Relaxed surfaces of Ga7Se10 (R32)

Miller indices refer to the conventional cell with roughly a = 13.5 Å, c = 16.7 Å. A slab's termination, or an adsorbate's site, needn't be the most stable one. Unless it was free, the lattice is the bulk crystal's, which may come from another functional.

A (10-10) slab (42 Ga and 60 Se atoms), relaxed in r2SCAN with the first 60 atoms held:
102
Lattice="13.4769 0 0 0 16.8219 0 0 0 28.103" pbc="T T F"
Se 0.674 0.968 10.525
Se 8.889 13.438 10.86
Ga 2.857 12.614 11.048
Ga 2.709 4.208 11.134
Ga 4.653 15.798 11.055
Se 10.655 0 11.158
Se 3.348 6.575 11.341
Ga 8.555 15.798 11.52
Se 2.717 10.247 11.705
Se 5.058 13.438 11.673
Se 13.008 7.83 11.84
Ga 0.268 10.191 11.799
Se 1.213 14.018 11.95
Se 7.952 2.804 12.263
Ga 7.007 6.631 12.414
Se 6.269 8.992 12.373
Se 11.796 3.384 12.539
Se 9.456 6.575 12.508
Ga 1.817 1.024 12.693
Se 10.086 10.247 12.871
Se 3.917 0 13.055
Ga 9.447 12.614 13.079
Ga 11.392 1.024 13.158
Ga 9.596 4.208 13.164
Se 2.15 3.384 13.352
Se 7.412 15.854 13.688
Ga 7.911 9.816 13.966
Se 0 0.057 14.051
Ga 7.911 1.399 14.137
Ga 0 4.371 14.051
Se 5.644 5.607 14.051
Ga 0 6.843 14.051
Se 0 11.158 14.051
Se 11.05 14.018 14.051
Se 7.412 12.182 14.415
Se 2.15 7.83 14.751
Ga 9.596 7.006 14.939
Ga 11.392 10.191 14.945
Se 3.917 11.215 15.048
Ga 9.447 15.423 15.024
Se 10.086 0.968 15.232
Ga 1.817 10.191 15.41
Se 9.456 4.64 15.595
Se 11.796 7.83 15.564
Se 6.269 2.223 15.73
Ga 7.007 4.583 15.689
Se 7.952 8.411 15.84
Se 1.213 14.018 16.153
Ga 0.268 1.024 16.304
Se 13.008 3.384 16.263
Se 2.717 0.968 16.398
Se 5.058 14.599 16.43
Ga 8.555 12.239 16.583
Se 3.348 4.64 16.762
Se 10.655 11.215 16.945
Ga 2.709 7.006 16.969
Ga 4.653 12.239 17.048
Ga 2.857 15.423 17.055
Se 8.889 14.599 17.243
Se 0.674 10.247 17.578
Se 2.106 2.162 6.918
Se 4.064 5.867 7.242
Ga 2.85 4.076 8.053
Se 1.149 8.413 8.363
Se 13.021 14.724 8.433
Se 4.966 9.067 8.595
Se 2.491 12.23 8.656
Ga 2.642 1.279 9.019
Se 3.359 15.765 8.998
Ga 4.837 6.594 9.348
Ga 2.7 9.881 9.257
Ga 0.176 12.799 9.534
Se 0.831 4.62 9.606
Se 4.253 2.885 9.918
Ga 1.123 15.497 10
Se 6.938 5.95 10.112
Se 6.755 16.513 10.111
Ga 1.198 6.944 10.202
Se 12.274 11.101 10.222
Ga 6.27 10.037 10.263
Ga 6.827 12.37 10.583
Ga 6.827 15.667 17.52
Ga 6.27 1.178 17.84
Se 12.274 0.113 17.881
Ga 1.198 4.271 17.901
Se 6.938 5.265 17.991
Se 6.755 11.524 17.992
Ga 1.123 12.54 18.103
Se 4.253 8.329 18.185
Se 0.831 6.595 18.497
Ga 0.176 15.238 18.569
Ga 2.7 1.334 18.846
Ga 4.837 4.621 18.755
Ga 2.642 9.936 19.084
Se 3.359 12.271 19.105
Se 2.491 15.806 19.447
Se 4.966 2.147 19.508
Se 1.149 2.801 19.74
Se 13.021 13.313 19.67
Ga 2.85 7.138 20.05
Se 4.064 5.347 20.861
Se 2.106 9.053 21.185

A (10-10) slab with CO added as an adsorbate (1 C, 42 Ga, 1 O and 60 Se atoms), relaxed in r2SCAN with the first 54 atoms held:
104
Lattice="13.4769 0 0 0 16.8219 0 0 0 28.103" pbc="T T F"
Se 2.106 2.162 5.668
Se 4.064 5.867 5.992
Ga 2.85 4.076 6.803
Se 1.149 8.413 7.113
Se 13.021 14.724 7.183
Se 4.966 9.067 7.345
Se 2.491 12.23 7.406
Se 3.359 15.765 7.748
Ga 2.642 1.279 7.769
Ga 2.7 9.881 8.007
Ga 4.837 6.594 8.098
Ga 0.176 12.799 8.284
Se 0.831 4.62 8.356
Se 4.253 2.885 8.668
Ga 1.123 15.497 8.75
Se 6.938 5.95 8.862
Se 6.755 16.513 8.861
Ga 1.198 6.944 8.952
Ga 6.27 10.037 9.013
Se 12.274 11.101 8.972
Se 0.674 0.968 9.275
Ga 6.827 12.37 9.333
Se 8.889 13.438 9.61
Ga 2.857 12.614 9.798
Ga 4.653 15.798 9.805
Se 10.655 0 9.908
Ga 2.709 4.208 9.884
Se 3.348 6.575 10.091
Ga 8.555 15.798 10.27
Se 5.058 13.438 10.423
Ga 0.268 10.191 10.549
Se 2.717 10.247 10.455
Se 13.008 7.83 10.59
Se 1.213 14.018 10.7
Se 7.952 2.804 11.013
Se 6.269 8.992 11.123
Ga 7.007 6.631 11.164
Se 11.796 3.384 11.289
Se 9.456 6.575 11.258
Ga 1.817 1.024 11.443
Se 10.086 10.247 11.621
Se 3.917 0 11.805
Ga 9.447 12.614 11.829
Ga 11.392 1.024 11.908
Ga 9.596 4.208 11.914
Se 2.15 3.384 12.102
Se 7.412 15.854 12.438
Ga 7.911 9.816 12.716
Se 0 0.057 12.801
Ga 0 4.371 12.801
Se 5.644 5.607 12.801
Ga 0 6.843 12.801
Se 0 11.158 12.801
Se 11.05 14.018 12.801
Ga 7.915 1.392 12.847
Se 7.409 12.183 13.14
Se 2.16 7.819 13.505
Ga 9.606 6.992 13.663
Ga 11.387 10.19 13.712
Ga 9.445 15.427 13.778
Se 3.871 11.197 13.895
Se 10.055 0.98 13.993
Ga 1.773 10.167 14.229
Se 6.129 2.268 14.252
Se 9.46 4.632 14.339
Se 11.8 7.829 14.326
Ga 6.992 4.625 14.48
Se 7.943 8.394 14.569
Ga 0.21 1.073 15.018
Se 13.066 3.439 15.043
Se 5.004 14.457 15.146
Se 2.667 0.913 15.175
Se 1.094 14.06 15.197
Ga 8.466 12.085 15.378
Se 3.393 4.558 15.558
Ga 2.619 6.892 15.681
Se 10.673 11.276 15.671
Ga 4.793 12.011 15.935
Ga 2.936 15.407 15.915
Se 8.869 14.547 15.997
Ga 6.805 15.724 16.063
Ga 6.485 1.313 16.418
Se 0.676 10.119 16.392
Se 12.282 0.148 16.668
Ga 1.247 4.196 16.722
Se 7.012 4.978 16.863
Se 4.212 8.19 16.913
Se 6.83 11.296 16.87
Ga 1.108 12.431 17.029
C 8.072 2.498 17.112
Se 0.817 6.506 17.279
Ga 0.158 15.199 17.311
O 9.123 2.557 17.546
Ga 2.696 1.269 17.618
Ga 4.803 4.419 17.589
Ga 2.664 9.82 17.881
Se 3.393 12.139 17.939
Se 4.986 1.994 18.165
Se 2.496 15.778 18.28
Se 1.164 2.746 18.548
Se 13.03 13.31 18.552
Ga 2.863 7.032 18.803
Se 4.093 5.269 19.657
Se 2.133 8.927 19.976

A (10-10) slab with CO added as an adsorbate (1 C, 42 Ga, 1 O and 60 Se atoms), relaxed in r2SCAN with the first 54 atoms held:
104
Lattice="13.4769 0 0 0 16.8219 0 0 0 28.103" pbc="T T F"
Se 2.106 2.162 5.668
Se 4.064 5.867 5.992
Ga 2.85 4.076 6.803
Se 1.149 8.413 7.113
Se 13.021 14.724 7.183
Se 4.966 9.067 7.345
Se 2.491 12.23 7.406
Se 3.359 15.765 7.748
Ga 2.642 1.279 7.769
Ga 2.7 9.881 8.007
Ga 4.837 6.594 8.098
Ga 0.176 12.799 8.284
Se 0.831 4.62 8.356
Se 4.253 2.885 8.668
Ga 1.123 15.497 8.75
Se 6.938 5.95 8.862
Se 6.755 16.513 8.861
Ga 1.198 6.944 8.952
Ga 6.27 10.037 9.013
Se 12.274 11.101 8.972
Se 0.674 0.968 9.275
Ga 6.827 12.37 9.333
Se 8.889 13.438 9.61
Ga 2.857 12.614 9.798
Ga 4.653 15.798 9.805
Se 10.655 0 9.908
Ga 2.709 4.208 9.884
Se 3.348 6.575 10.091
Ga 8.555 15.798 10.27
Se 5.058 13.438 10.423
Ga 0.268 10.191 10.549
Se 2.717 10.247 10.455
Se 13.008 7.83 10.59
Se 1.213 14.018 10.7
Se 7.952 2.804 11.013
Se 6.269 8.992 11.123
Ga 7.007 6.631 11.164
Se 11.796 3.384 11.289
Se 9.456 6.575 11.258
Ga 1.817 1.024 11.443
Se 10.086 10.247 11.621
Se 3.917 0 11.805
Ga 9.447 12.614 11.829
Ga 11.392 1.024 11.908
Ga 9.596 4.208 11.914
Se 2.15 3.384 12.102
Se 7.412 15.854 12.438
Ga 7.911 9.816 12.716
Se 0 0.057 12.801
Ga 0 4.371 12.801
Se 5.644 5.607 12.801
Ga 0 6.843 12.801
Se 0 11.158 12.801
Se 11.05 14.018 12.801
Ga 7.93 1.393 12.851
Se 7.411 12.186 13.154
Se 2.155 7.802 13.499
Ga 9.611 6.99 13.667
Ga 11.385 10.188 13.712
Ga 9.445 15.452 13.744
Se 3.92 11.03 13.898
Se 10.077 0.987 13.983
Ga 1.755 10.134 14.22
Se 9.457 4.645 14.347
Se 11.803 7.835 14.327
Se 6.268 2.285 14.382
Ga 6.995 4.775 14.576
Se 7.932 8.394 14.565
Se 4.923 14.416 14.924
Ga 0.218 1.088 15.011
Se 13.069 3.444 15.048
Se 2.686 0.922 15.158
Se 1.04 14.064 15.171
Ga 8.509 12.177 15.365
Se 3.389 4.555 15.543
Ga 2.619 6.88 15.679
Se 10.65 11.236 15.691
Ga 2.919 15.394 15.834
Ga 4.711 12.08 15.861
Se 8.893 14.603 15.955
Ga 6.653 15.402 16.284
Ga 6.186 0.997 16.354
Se 0.646 10.12 16.38
Se 12.316 0.169 16.688
Ga 1.266 4.191 16.725
Se 6.934 5.371 16.854
Se 4.2 8.199 16.911
Se 6.796 11.64 16.949
Ga 1.066 12.432 17.001
Se 0.819 6.499 17.279
Ga 0.183 15.213 17.312
Ga 4.866 4.528 17.548
Ga 2.762 1.278 17.615
Ga 2.642 9.813 17.859
Se 3.356 12.149 17.893
Se 5.061 2.06 18.146
C 6.424 14.29 18.084
Se 2.582 15.761 18.219
Se 1.201 2.722 18.543
Se 13.046 13.338 18.565
Ga 2.867 7.034 18.809
O 6.328 14.182 19.208
Se 4.06 5.24 19.646
Se 2.126 8.94 19.965

A (10-10) slab with CO added as an adsorbate (1 C, 42 Ga, 1 O and 60 Se atoms), relaxed in r2SCAN with the first 54 atoms held:
104
Lattice="13.4769 0 0 0 16.8219 0 0 0 28.103" pbc="T T F"
Se 2.106 2.162 5.668
Se 4.064 5.867 5.992
Ga 2.85 4.076 6.803
Se 1.149 8.413 7.113
Se 13.021 14.724 7.183
Se 4.966 9.067 7.345
Se 2.491 12.23 7.406
Se 3.359 15.765 7.748
Ga 2.642 1.279 7.769
Ga 2.7 9.881 8.007
Ga 4.837 6.594 8.098
Ga 0.176 12.799 8.284
Se 0.831 4.62 8.356
Se 4.253 2.885 8.668
Ga 1.123 15.497 8.75
Se 6.938 5.95 8.862
Se 6.755 16.513 8.861
Ga 1.198 6.944 8.952
Ga 6.27 10.037 9.013
Se 12.274 11.101 8.972
Se 0.674 0.968 9.275
Ga 6.827 12.37 9.333
Se 8.889 13.438 9.61
Ga 2.857 12.614 9.798
Ga 4.653 15.798 9.805
Se 10.655 0 9.908
Ga 2.709 4.208 9.884
Se 3.348 6.575 10.091
Ga 8.555 15.798 10.27
Se 5.058 13.438 10.423
Ga 0.268 10.191 10.549
Se 2.717 10.247 10.455
Se 13.008 7.83 10.59
Se 1.213 14.018 10.7
Se 7.952 2.804 11.013
Se 6.269 8.992 11.123
Ga 7.007 6.631 11.164
Se 11.796 3.384 11.289
Se 9.456 6.575 11.258
Ga 1.817 1.024 11.443
Se 10.086 10.247 11.621
Se 3.917 0 11.805
Ga 9.447 12.614 11.829
Ga 11.392 1.024 11.908
Ga 9.596 4.208 11.914
Se 2.15 3.384 12.102
Se 7.412 15.854 12.438
Ga 7.911 9.816 12.716
Se 0 0.057 12.801
Ga 0 4.371 12.801
Se 5.644 5.607 12.801
Ga 0 6.843 12.801
Se 0 11.158 12.801
Se 11.05 14.018 12.801
Ga 7.937 1.396 12.846
Se 7.406 12.183 13.136
Se 2.154 7.797 13.503
Ga 9.621 6.995 13.661
Ga 11.387 10.193 13.711
Ga 9.449 15.428 13.777
Se 3.882 11.071 13.892
Se 10.069 0.974 13.996
Ga 1.747 10.13 14.228
Se 6.225 2.366 14.275
Se 9.467 4.648 14.346
Se 11.807 7.838 14.327
Ga 7.01 4.809 14.571
Se 7.95 8.396 14.568
Ga 0.225 1.073 15.015
Se 13.078 3.428 15.046
Se 4.907 14.325 14.997
Se 2.699 0.889 15.165
Se 1.049 14.042 15.188
Ga 8.457 12.064 15.372
Se 3.39 4.549 15.543
Ga 2.606 6.872 15.684
Se 10.671 11.288 15.669
Ga 4.77 11.931 15.918
Ga 2.919 15.367 15.869
Ga 6.692 15.575 15.907
Se 8.817 14.548 15.988
Ga 6.137 1.104 16.236
Se 0.64 10.108 16.387
Se 12.317 0.149 16.685
Ga 1.27 4.175 16.726
Se 6.945 5.361 16.857
Se 4.185 8.181 16.923
Se 6.823 11.292 16.873
Ga 1.095 12.413 17.021
Se 0.806 6.477 17.281
Ga 0.183 15.194 17.322
Ga 4.868 4.531 17.544
Ga 2.765 1.257 17.621
Ga 2.625 9.79 17.883
Se 3.379 12.108 17.918
Se 5.081 2.047 18.117
Se 2.569 15.751 18.245
Se 1.211 2.708 18.544
Se 13.064 13.317 18.581
Ga 2.85 7.007 18.817
Se 4.066 5.224 19.648
Se 2.097 8.902 19.979
O 8.225 1.796 22.931
C 8.607 0.846 23.399

A (10-10) slab (42 Ga and 60 Se atoms), relaxed in r2SCAN with the first 54 atoms held:
102
Lattice="13.4769 0 0 0 16.8219 0 0 0 28.103" pbc="T T F"
Se 2.106 2.162 5.668
Se 4.064 5.867 5.992
Ga 2.85 4.076 6.803
Se 1.149 8.413 7.113
Se 13.021 14.724 7.183
Se 4.966 9.067 7.345
Se 2.491 12.23 7.406
Se 3.359 15.765 7.748
Ga 2.642 1.279 7.769
Ga 2.7 9.881 8.007
Ga 4.837 6.594 8.098
Ga 0.176 12.799 8.284
Se 0.831 4.62 8.356
Se 4.253 2.885 8.668
Ga 1.123 15.497 8.75
Se 6.938 5.95 8.862
Se 6.755 16.513 8.861
Ga 1.198 6.944 8.952
Ga 6.27 10.037 9.013
Se 12.274 11.101 8.972
Se 0.674 0.968 9.275
Ga 6.827 12.37 9.333
Se 8.889 13.438 9.61
Ga 2.857 12.614 9.798
Ga 4.653 15.798 9.805
Se 10.655 0 9.908
Ga 2.709 4.208 9.884
Se 3.348 6.575 10.091
Ga 8.555 15.798 10.27
Se 5.058 13.438 10.423
Ga 0.268 10.191 10.549
Se 2.717 10.247 10.455
Se 13.008 7.83 10.59
Se 1.213 14.018 10.7
Se 7.952 2.804 11.013
Se 6.269 8.992 11.123
Ga 7.007 6.631 11.164
Se 11.796 3.384 11.289
Se 9.456 6.575 11.258
Ga 1.817 1.024 11.443
Se 10.086 10.247 11.621
Se 3.917 0 11.805
Ga 9.447 12.614 11.829
Ga 11.392 1.024 11.908
Ga 9.596 4.208 11.914
Se 2.15 3.384 12.102
Se 7.412 15.854 12.438
Ga 7.911 9.816 12.716
Se 0 0.057 12.801
Ga 0 4.371 12.801
Se 5.644 5.607 12.801
Ga 0 6.843 12.801
Se 0 11.158 12.801
Se 11.05 14.018 12.801
Ga 7.934 1.397 12.847
Se 7.407 12.182 13.138
Se 2.152 7.797 13.505
Ga 9.619 6.993 13.662
Ga 11.387 10.193 13.71
Ga 9.449 15.429 13.777
Se 3.879 11.073 13.9
Se 10.067 0.974 13.995
Ga 1.745 10.129 14.234
Se 6.218 2.363 14.274
Se 9.464 4.645 14.346
Se 11.806 7.837 14.326
Ga 7.007 4.804 14.57
Se 7.949 8.395 14.567
Ga 0.221 1.067 15.018
Se 13.076 3.423 15.045
Se 4.907 14.321 15.004
Se 2.697 0.88 15.167
Se 1.049 14.032 15.199
Ga 8.458 12.063 15.374
Se 3.385 4.541 15.542
Ga 2.604 6.866 15.684
Se 10.671 11.285 15.669
Ga 4.772 11.928 15.926
Ga 2.919 15.358 15.877
Ga 6.694 15.573 15.911
Se 8.818 14.548 15.988
Ga 6.134 1.101 16.236
Se 0.641 10.101 16.395
Se 12.312 0.14 16.684
Ga 1.265 4.17 16.726
Se 6.94 5.353 16.859
Se 4.186 8.17 16.925
Se 6.827 11.296 16.882
Ga 1.094 12.405 17.034
Se 0.803 6.472 17.281
Ga 0.179 15.186 17.326
Ga 4.863 4.52 17.542
Ga 2.759 1.252 17.622
Ga 2.628 9.781 17.889
Se 3.38 12.1 17.928
Se 5.075 2.038 18.117
Se 2.566 15.746 18.251
Se 1.201 2.7 18.543
Se 13.061 13.311 18.589
Ga 2.849 6.997 18.817
Se 4.055 5.206 19.645
Se 2.102 8.89 19.985

A (10-10) slab (42 Ga and 60 Se atoms), relaxed in HSE06+D4 with the first 54 atoms held:
102
Lattice="13.4769 0 0 0 16.8219 0 0 0 28.103" pbc="T T F"
Se 2.106 2.162 5.668
Se 4.064 5.867 5.992
Ga 2.85 4.076 6.803
Se 1.149 8.413 7.113
Se 13.021 14.724 7.183
Se 4.966 9.067 7.345
Se 2.491 12.23 7.406
Se 3.359 15.765 7.748
Ga 2.642 1.279 7.769
Ga 2.7 9.881 8.007
Ga 4.837 6.594 8.098
Ga 0.176 12.799 8.284
Se 0.831 4.62 8.356
Se 4.253 2.885 8.668
Ga 1.123 15.497 8.75
Se 6.938 5.95 8.862
Se 6.755 16.513 8.861
Ga 1.198 6.944 8.952
Ga 6.27 10.037 9.013
Se 12.274 11.101 8.972
Se 0.674 0.968 9.275
Ga 6.827 12.37 9.333
Se 8.889 13.438 9.61
Ga 2.857 12.614 9.798
Ga 4.653 15.798 9.805
Se 10.655 0 9.908
Ga 2.709 4.208 9.884
Se 3.348 6.575 10.091
Ga 8.555 15.798 10.27
Se 5.058 13.438 10.423
Ga 0.268 10.191 10.549
Se 2.717 10.247 10.455
Se 13.008 7.83 10.59
Se 1.213 14.018 10.7
Se 7.952 2.804 11.013
Se 6.269 8.992 11.123
Ga 7.007 6.631 11.164
Se 11.796 3.384 11.289
Se 9.456 6.575 11.258
Ga 1.817 1.024 11.443
Se 10.086 10.247 11.621
Se 3.917 0 11.805
Ga 9.447 12.614 11.829
Ga 11.392 1.024 11.908
Ga 9.596 4.208 11.914
Se 2.15 3.384 12.102
Se 7.412 15.854 12.438
Ga 7.911 9.816 12.716
Se 0 0.057 12.801
Ga 0 4.371 12.801
Se 5.644 5.607 12.801
Ga 0 6.843 12.801
Se 0 11.158 12.801
Se 11.05 14.018 12.801
Ga 7.94 1.391 12.832
Se 7.401 12.186 13.089
Se 2.189 7.77 13.353
Ga 9.628 6.996 13.65
Ga 11.392 10.186 13.693
Se 3.931 10.997 13.716
Ga 9.46 15.435 13.761
Se 10.062 0.98 13.988
Ga 1.796 10.085 14.096
Se 6.181 2.38 14.159
Se 9.481 4.642 14.33
Se 11.813 7.842 14.316
Ga 7.027 4.783 14.529
Se 7.951 8.389 14.559
Se 4.865 14.283 14.718
Se 2.714 0.887 15.017
Ga 0.237 1.092 14.974
Se 13.065 3.426 15.013
Se 1.021 14.027 14.975
Ga 8.468 12.071 15.312
Se 3.413 4.496 15.385
Ga 2.69 6.837 15.508
Se 10.687 11.323 15.624
Ga 2.908 15.338 15.632
Ga 4.781 11.935 15.713
Ga 6.622 15.533 15.673
Se 8.759 14.552 15.933
Ga 6.062 1.061 16.072
Se 0.695 10.044 16.238
Se 12.328 0.126 16.605
Ga 1.319 4.166 16.611
Se 4.266 8.149 16.736
Se 6.948 5.316 16.811
Se 6.789 11.298 16.756
Ga 1.099 12.375 16.792
Se 0.87 6.484 17.088
Ga 0.201 15.147 17.133
Ga 4.854 4.475 17.401
Ga 2.778 1.209 17.467
Ga 2.709 9.782 17.676
Se 3.378 12.123 17.69
Se 5.07 1.998 17.984
Se 2.6 15.684 18.017
Se 1.225 2.658 18.395
Se 13.075 13.26 18.363
Ga 2.902 7.005 18.615
Se 3.99 5.158 19.476
Se 2.191 8.911 19.78

A (10-10) slab with CO added as an adsorbate (1 C, 42 Ga, 1 O and 60 Se atoms), relaxed in HSE06+D4 with the first 54 atoms held:
104
Lattice="13.4769 0 0 0 16.8219 0 0 0 28.103" pbc="T T F"
Se 2.106 2.162 5.668
Se 4.064 5.867 5.992
Ga 2.85 4.076 6.803
Se 1.149 8.413 7.113
Se 13.021 14.724 7.183
Se 4.966 9.067 7.345
Se 2.491 12.23 7.406
Se 3.359 15.765 7.748
Ga 2.642 1.279 7.769
Ga 2.7 9.881 8.007
Ga 4.837 6.594 8.098
Ga 0.176 12.799 8.284
Se 0.831 4.62 8.356
Se 4.253 2.885 8.668
Ga 1.123 15.497 8.75
Se 6.938 5.95 8.862
Se 6.755 16.513 8.861
Ga 1.198 6.944 8.952
Ga 6.27 10.037 9.013
Se 12.274 11.101 8.972
Se 0.674 0.968 9.275
Ga 6.827 12.37 9.333
Se 8.889 13.438 9.61
Ga 2.857 12.614 9.798
Ga 4.653 15.798 9.805
Se 10.655 0 9.908
Ga 2.709 4.208 9.884
Se 3.348 6.575 10.091
Ga 8.555 15.798 10.27
Se 5.058 13.438 10.423
Ga 0.268 10.191 10.549
Se 2.717 10.247 10.455
Se 13.008 7.83 10.59
Se 1.213 14.018 10.7
Se 7.952 2.804 11.013
Se 6.269 8.992 11.123
Ga 7.007 6.631 11.164
Se 11.796 3.384 11.289
Se 9.456 6.575 11.258
Ga 1.817 1.024 11.443
Se 10.086 10.247 11.621
Se 3.917 0 11.805
Ga 9.447 12.614 11.829
Ga 11.392 1.024 11.908
Ga 9.596 4.208 11.914
Se 2.15 3.384 12.102
Se 7.412 15.854 12.438
Ga 7.911 9.816 12.716
Se 0 0.057 12.801
Ga 0 4.371 12.801
Se 5.644 5.607 12.801
Ga 0 6.843 12.801
Se 0 11.158 12.801
Se 11.05 14.018 12.801
Ga 7.922 1.39 12.832
Se 7.405 12.187 13.096
Se 2.195 7.785 13.353
Ga 9.618 6.991 13.652
Ga 11.395 10.18 13.692
Se 3.914 11.111 13.701
Ga 9.454 15.431 13.76
Se 10.05 0.981 13.985
Ga 1.817 10.111 14.089
Se 6.122 2.314 14.155
Se 9.477 4.629 14.323
Se 11.809 7.834 14.316
Ga 7.011 4.666 14.478
Se 7.949 8.388 14.56
Se 4.949 14.389 14.822
Se 2.686 0.914 15.018
Ga 0.226 1.098 14.975
Se 13.055 3.437 15.012
Se 1.059 14.04 14.967
Ga 8.479 12.074 15.316
Se 3.415 4.506 15.392
Ga 2.697 6.851 15.506
Se 10.693 11.31 15.626
Ga 4.801 11.996 15.715
Ga 2.921 15.376 15.653
Ga 6.713 15.629 15.81
Se 8.815 14.541 15.947
Ga 6.359 1.205 16.228
Se 0.726 10.052 16.235
Se 12.302 0.123 16.589
Ga 1.306 4.183 16.608
Se 4.285 8.157 16.727
Se 6.793 11.294 16.749
Se 7 5.067 16.807
Ga 1.117 12.388 16.784
C 8.206 2.111 16.979
Se 0.878 6.505 17.088
Ga 0.185 15.149 17.111
O 9.231 2.283 17.395
Ga 4.826 4.425 17.425
Ga 2.74 1.222 17.457
Ga 2.741 9.807 17.671
Se 3.392 12.149 17.694
Se 5.005 1.98 18.022
Se 2.549 15.704 18.03
Se 13.057 13.255 18.331
Se 1.198 2.683 18.395
Ga 2.91 7.024 18.61
Se 4.011 5.193 19.485
Se 2.219 8.936 19.773
